Relaxed structures: C2/c LaNbO4(22-1) on I41/a SrMoO4(112)

1 cell of LaNbO4(22-1) on 1 of SrMoO4(112), with [1-10] along [11-1]; the film is strained by +4.3% and −3.6% in the plane and +0.6% along its normal. The learned potential PET-MAD placed the film on the substrate, for up to three pairs of terminations. DFT then relaxed up to 6 Å on each side of the interface, with the rest of the substrate held and the rest of the film rigid, and the same atoms of each slab alone.

The strained slab of C2/c LaNbO4(22-1) alone (12 La, 12 Nb and 48 O atoms), relaxed in r2SCAN+rVV10:
72
Lattice="7.0636 0 0 0 7.625 0 0 0 32" pbc="T T F"
O 5.766 5.607 6.59
O 2.69 6.153 7.501
O 0.368 0.45 7.551
O 3.1 1.674 7.779
Nb 2.057 0.121 8.184
La 5.577 1.803 8.273
La 2.196 3.961 8.285
Nb 5.585 5.678 8.307
O 4.563 4.08 8.677
O 0.242 5.237 8.972
O 4.922 7.375 8.988
O 0.65 2.329 9.546
O 2.057 7.425 10.041
O 4.95 2.221 10.546
O 2.578 4.244 10.602
O 5.246 5.478 11.021
Nb 4.308 3.873 11.219
La 0.697 5.814 11.335
La 4.164 0.052 11.361
Nb 0.63 1.987 11.385
O 6.71 0.409 11.721
O 2.352 1.723 12.037
O 7.02 3.597 12.065
O 2.75 6.173 12.749
O 4.26 3.569 13.044
O 4.685 0.527 13.729
O 7.042 6.142 13.688
O 0.286 1.791 14.032
Nb 6.411 0.178 14.313
La 2.797 2.113 14.43
La 6.254 3.985 14.459
Nb 2.643 5.921 14.582
O 1.7 4.312 14.846
O 4.372 5.577 15.161
O 1.993 7.582 15.193
O 4.789 2.532 15.849
O 6.298 7.553 16.144
O 2.017 2.501 16.788
O 6.724 4.51 16.829
O 2.325 5.775 17.133
Nb 1.387 4.162 17.413
La 4.836 6.097 17.53
La 1.229 0.344 17.559
Nb 4.682 2.28 17.683
O 3.739 0.671 17.946
O 6.41 1.936 18.261
O 4.032 3.941 18.293
O 6.827 6.515 18.949
O 1.274 3.911 19.244
O 1.685 0.756 19.938
O 4.044 6.482 19.892
O 4.391 2.054 20.243
Nb 3.407 0.474 20.585
La 6.929 2.413 20.621
La 3.337 4.266 20.643
Nb 6.8 6.214 20.776
O 5.848 4.618 20.956
O 6.148 0.238 21.444
O 1.457 5.814 21.407
O 1.968 2.67 21.938
O 3.391 0.125 22.417
O 6.105 2.702 22.98
O 3.802 4.865 22.98
O 6.568 6.001 23.326
La 5.512 0.63 23.706
Nb 5.516 4.419 23.656
La 1.863 6.123 23.695
Nb 1.967 2.322 23.789
O 0.896 0.783 24.147
O 3.627 1.933 24.457
O 1.355 3.933 24.457
O 5.282 4.482 25.376
